Relaxed structures: Fm-3m ThN(100) on P63/mmc BN(0001)

5 cells of ThN(100) on 12 of BN(0001), with [001] along [11-20]; the film is strained by +0.8% and −3.0% in the plane and +1.1% along its normal. The learned potential PET-MAD placed the film on the substrate, for up to three pairs of terminations. DFT then relaxed up to 6 Å on each side of the interface, with the rest of the substrate held and the rest of the film rigid, and the same atoms of each slab alone.

The interface (72 B, 97 N and 25 Th atoms), relaxed in r2SCAN+rVV10:
194
Lattice="5.0046 0 0 -2.5023 13.0023 0 0 0 43.2" pbc="T T F"
N 1.268 0.723 6.752
N 3.77 0.723 6.752
B 0.017 1.445 6.752
B 2.519 1.445 6.752
N 0.016 2.89 6.752
N 2.519 2.89 6.752
B 1.268 3.612 6.752
B 3.77 3.612 6.752
N 1.268 5.057 6.752
N 3.77 5.057 6.752
B 0.017 5.779 6.752
B 2.519 5.779 6.752
N 0.016 7.224 6.752
N 2.519 7.224 6.752
B -1.235 7.946 6.752
B 1.268 7.946 6.752
N -1.235 9.391 6.752
N 1.268 9.391 6.752
B 0.017 10.113 6.752
B 2.519 10.113 6.752
N 0.016 11.558 6.752
N 2.519 11.558 6.752
B -1.235 12.28 6.752
B 1.268 12.28 6.752
B 1.242 0.713 10.075
B 3.744 0.713 10.075
N -0.01 1.436 10.075
N 2.493 1.436 10.075
B -0.01 2.88 10.075
B 2.493 2.88 10.075
N 1.241 3.603 10.075
N 3.744 3.603 10.075
B 1.242 5.047 10.075
B 3.744 5.047 10.075
N -0.01 5.77 10.075
N 2.493 5.77 10.075
B -0.01 7.214 10.075
B 2.493 7.214 10.075
N -1.261 7.937 10.075
N 1.241 7.937 10.075
B -1.261 9.381 10.075
B 1.242 9.381 10.075
N -0.01 10.104 10.075
N 2.493 10.104 10.075
B -0.01 11.548 10.075
B 2.493 11.548 10.075
N -1.261 12.271 10.075
N 1.241 12.271 10.075
N 1.251 0.722 13.444
N 3.753 0.722 13.444
B 0 1.445 13.444
B 2.502 1.445 13.444
N 0 2.889 13.444
N 2.502 2.889 13.444
B 1.251 3.612 13.444
B 3.753 3.612 13.444
N 1.251 5.056 13.444
N 3.753 5.056 13.444
B 0 5.779 13.444
B 2.502 5.779 13.444
N 0 7.223 13.444
N 2.502 7.223 13.444
B -1.251 7.946 13.444
B 1.251 7.946 13.444
N -1.251 9.39 13.444
N 1.251 9.39 13.444
B 0 10.113 13.444
B 2.502 10.113 13.444
N 0 11.558 13.444
N 2.502 11.558 13.444
B -1.251 12.28 13.444
B 1.251 12.28 13.444
B 1.251 0.722 16.679
B 3.753 0.722 16.679
N 0 1.445 16.679
N 2.502 1.445 16.679
B 0 2.889 16.679
B 2.502 2.889 16.679
N 1.251 3.612 16.679
N 3.753 3.612 16.679
B 1.251 5.056 16.679
B 3.753 5.056 16.679
N 0 5.779 16.679
N 2.502 5.779 16.679
B 0 7.223 16.679
B 2.502 7.223 16.679
N -1.251 7.946 16.679
N 1.251 7.946 16.679
B -1.251 9.39 16.679
B 1.251 9.39 16.679
N 0 10.113 16.679
N 2.502 10.113 16.679
B 0 11.558 16.679
B 2.502 11.558 16.679
N -1.251 12.28 16.679
N 1.251 12.28 16.679
N 1.241 0.726 19.928
N 3.744 0.726 19.926
B -0.01 1.45 19.922
B 2.493 1.448 19.923
N -0.011 2.894 19.927
N 2.492 2.892 19.928
B 1.241 3.616 19.931
B 3.742 3.616 19.927
N 1.242 5.061 19.94
N 3.745 5.06 19.941
B -0.009 5.783 19.942
B 2.494 5.783 19.942
N -0.009 7.227 19.948
N 2.494 7.227 19.948
B -1.26 7.948 19.946
B 1.242 7.949 19.949
N -1.26 9.393 19.95
N 1.243 9.395 19.945
B -0.009 10.115 19.941
B 2.493 10.117 19.941
N -0.009 11.56 19.935
N 2.493 11.562 19.935
B -1.26 12.283 19.929
B 1.241 12.283 19.928
B 1.226 0.701 23.113
N 1.226 3.589 23.086
N 1.226 7.923 23.143
B 3.728 0.697 23.214
N -0.024 1.421 23.184
N 2.476 1.421 23.184
B -0.015 2.871 23.196
B 2.467 2.871 23.195
B 1.226 5.026 23.158
N -0.02 5.754 23.242
N 2.472 5.754 23.242
B 1.225 9.356 23.197
N -0.021 10.095 23.233
N 2.473 10.094 23.233
B -0.029 11.54 23.203
B 2.48 11.539 23.202
N -1.277 12.267 23.16
N 1.226 12.255 23.209
N 3.728 3.585 23.304
B 3.728 5.04 23.306
B -0.018 7.203 23.26
B 2.47 7.203 23.26
N -1.277 7.93 23.318
B -1.277 9.374 23.261
Th 1.223 0.564 26.215
Th 1.222 10.927 26.2
N 1.223 3.123 26.288
Th 3.725 3.203 26.305
N 3.724 5.722 26.271
Th 1.223 5.77 26.267
Th -1.28 8.281 26.309
N 1.222 8.411 26.29
N 3.728 0.506 26.371
N -1.28 11.012 26.376
N 1.222 0.55 28.646
N 1.224 10.949 28.646
N 3.726 3.137 28.797
Th 1.223 3.162 28.847
N 1.223 5.737 28.801
Th 1.222 8.329 28.842
N -1.28 8.387 28.817
Th 3.724 0.548 28.861
Th 3.725 5.76 28.851
Th -1.278 10.956 28.859
N 3.724 0.55 31.416
Th 1.223 0.55 31.415
N 1.222 3.15 31.416
Th 3.726 3.151 31.415
Th 1.223 5.751 31.415
N 3.724 5.75 31.416
Th -1.279 8.351 31.415
N 1.222 8.351 31.416
N -1.281 10.951 31.416
Th 1.223 10.952 31.415
Th 3.728 0.546 33.941
Th 1.225 3.147 33.941
Th 3.728 5.747 33.941
Th 1.225 8.348 33.941
Th -1.277 10.948 33.941
N 1.225 0.549 34.086
N 3.728 3.149 34.086
N 1.225 5.75 34.086
N -1.277 8.35 34.086
N 1.225 10.95 34.086
N 3.727 0.552 36.407
N 1.225 3.153 36.407
N 3.727 5.753 36.407
N 1.225 8.354 36.407
N -1.278 10.954 36.407
Th 1.228 0.544 36.49
Th 3.73 3.145 36.49
Th 1.228 5.745 36.49
Th -1.274 8.346 36.49
Th 1.228 10.946 36.49

The strained slab of Fm-3m ThN(100) alone (25 N and 25 Th atoms), relaxed in r2SCAN+rVV10:
50
Lattice="5.0046 0 0 -2.5023 13.0023 0 0 0 24" pbc="T T F"
Th 1.218 0.553 6.885
N 3.72 0.554 6.857
N 1.218 3.155 6.856
Th 3.72 3.154 6.885
Th 1.218 5.753 6.885
N 3.72 5.756 6.855
Th -1.284 8.353 6.885
N 1.218 8.357 6.856
N -1.284 10.957 6.857
Th 1.218 10.954 6.884
N 1.218 0.553 9.353
Th 3.72 0.553 9.444
Th 1.218 3.154 9.444
N 3.72 3.153 9.354
N 1.218 5.754 9.355
Th 3.72 5.754 9.444
N -1.284 8.355 9.354
Th 1.218 8.354 9.444
Th -1.284 10.955 9.444
N 1.218 10.955 9.353
Th 1.219 0.553 12
N 3.719 0.552 12
N 1.217 3.153 12
Th 3.721 3.153 12
Th 1.219 5.754 12
N 3.719 5.753 12
Th -1.284 8.354 12
N 1.217 8.354 12
N -1.285 10.954 12
Th 1.219 10.954 12
Th 3.723 0.549 14.525
Th 1.221 3.149 14.525
Th 3.723 5.75 14.525
Th 1.221 8.35 14.525
Th -1.282 10.951 14.525
N 1.221 0.551 14.67
N 3.723 3.152 14.67
N 1.221 5.752 14.67
N -1.282 8.353 14.67
N 1.221 10.953 14.67
N 3.722 0.555 16.991
N 1.22 3.156 16.991
N 3.722 5.756 16.991
N 1.22 8.357 16.991
N -1.282 10.957 16.991
Th 1.223 0.547 17.074
Th 3.726 3.147 17.074
Th 1.223 5.748 17.074
Th -1.279 8.348 17.074
Th 1.223 10.949 17.074
